Relaxed point defects in Hf2Si (I4/mcm)

Each is one defect in a periodic cell, named by the atoms that it adds and removes. Nearby atoms may have rearranged, and its site needn't be the most stable one. Unless it was free, the lattice is the bulk crystal's, which may come from another functional.

One Si vacancy (Hf32Si15), relaxed in r2SCAN:
47
Lattice="0 0 10.3437 6.5563 -6.5563 -5.1719 6.5563 6.5563 5.1719" pbc="T T T"
Hf 7.584 -4.331 -2.562
Si 9.833 -3.277 -1.293
Hf 5.53 -4.303 -0.003
Hf 7.589 -2.25 -0.003
Hf 4.289 -1.018 -0.002
Hf 10.888 -1.028 -0.024
Si 3.27 -3.27 1.293
Si 6.556 0 1.293
Hf 7.583 -4.303 2.589
Hf 5.524 -2.25 2.589
Hf 2.225 -1.028 2.61
Hf 8.823 -1.018 2.588
Hf 4.289 1.018 2.588
Hf 10.888 1.028 2.61
Hf 7.589 2.25 2.589
Si 3.279 -3.277 3.879
Si 0 0 3.91
Si 6.556 0 3.879
Si 9.833 3.277 3.879
Hf 5.529 -4.331 5.148
Hf 7.584 4.331 5.148
Hf 7.574 -2.267 5.17
Hf 4.306 -1.032 5.169
Hf 10.859 -1.027 5.169
Hf 2.254 1.027 5.169
Hf 8.806 1.032 5.169
Hf 5.538 2.267 5.17
Si 3.286 -3.286 6.465
Si 0 0 6.465
Si 6.556 0 6.465
Si 3.286 3.286 6.465
Hf 5.538 -2.267 7.76
Hf 2.254 -1.027 7.761
Hf 8.806 -1.032 7.761
Hf 4.306 1.032 7.761
Hf 10.859 1.027 7.761
Hf 7.574 2.267 7.76
Hf 5.529 4.331 7.782
Si 0 0 9.02
Si 6.556 0 9.051
Si 3.279 3.277 9.051
Hf 2.225 1.028 10.32
Hf 8.823 1.018 10.341
Hf 5.524 2.25 10.341
Hf 7.583 4.303 10.341
Si 3.27 3.27 11.637
Hf 5.53 4.303 12.933
